Relaxed crystal structures

CrSnS2 (R-3m), relaxed in r2SCAN:
{"group": "R-3m", "cell": {"a": 3.455, "c": 24.27}, "sites": [["Sn", "3a", 0, 0, 0], ["Cr", "3b", 0, 0, 0.5], ["S", "6c", 0, 0, 0.1129]]}

Cr5Sn2S6 (P-3m1), relaxed in r2SCAN:
{"group": "P-3m1", "cell": {"a": 6.892, "c": 5.573}, "sites": [["Cr", "1a", 0, 0, 0], ["Cr", "1b", 0, 0, 0.5], ["Cr", "3e", 0.5, 0, 0], ["Sn", "2d", "1/3", "2/3", 0.6345], ["S", "6i", 0.1715, 0.8285, 0.2473]]}

Cr3SnS3 (Cm), relaxed in r2SCAN:
{"group": "Cm", "cell": {"a": 5.819, "b": 3.519, "c": 12.746, "beta": 99.41}, "sites": [["Cr", "2a", 0, 0, 0], ["Cr", "2a", 0.0887, 0, 0.2352], ["Cr", "2a", 0.1899, 0, 0.4762], ["Sn", "2a", 0.5998, 0, 0.8238], ["S", "2a", 0.3776, 0, 0.1154], ["S", "2a", 0.5669, 0, 0.5771], ["S", "2a", 0.8065, 0, 0.3564]]}

Cr3S4 (Fd-3m), relaxed in r2SCAN:
{"group": "Fd-3m", "origin": 2, "cell": {"a": 10.067}, "sites": [["Cr", "8a", 0.125, 0.125, 0.125], ["Cr", "16d", 0.5, 0.5, 0.5], ["S", "32e", 0.2596, 0.2596, 0.2596]]}

Cr3S4 (I41/amd), relaxed in r2SCAN+U:
{"group": "I4_1/amd", "origin": 2, "cell": {"a": 7.478, "c": 9.024}, "sites": [["Cr", "4a", 0, 0.75, 0.125], ["Cr", "8d", 0, 0, 0.5], ["S", "16h", 0, 0.4596, 0.2349]]}

CrSnS2 (P2/c), relaxed in r2SCAN:
{"group": "P2/c", "cell": {"a": 8.346, "b": 3.431, "c": 5.972, "beta": 103.61}, "sites": [["Cr", "2e", 0, 0.2405, 0.25], ["Sn", "2f", 0.5, 0.7327, 0.25], ["S", "4g", 0.1623, 0.2582, 0.6353]]}

CrSnS3 (R3c), relaxed in r2SCAN:
{"group": "R3c", "cell": {"a": 6.449, "c": 16.584}, "sites": [["Cr", "6a", 0, 0, 0], ["Sn", "6a", 0, 0, 0.2911], ["S", "18b", 0.0639, 0.3479, 0.072]]}
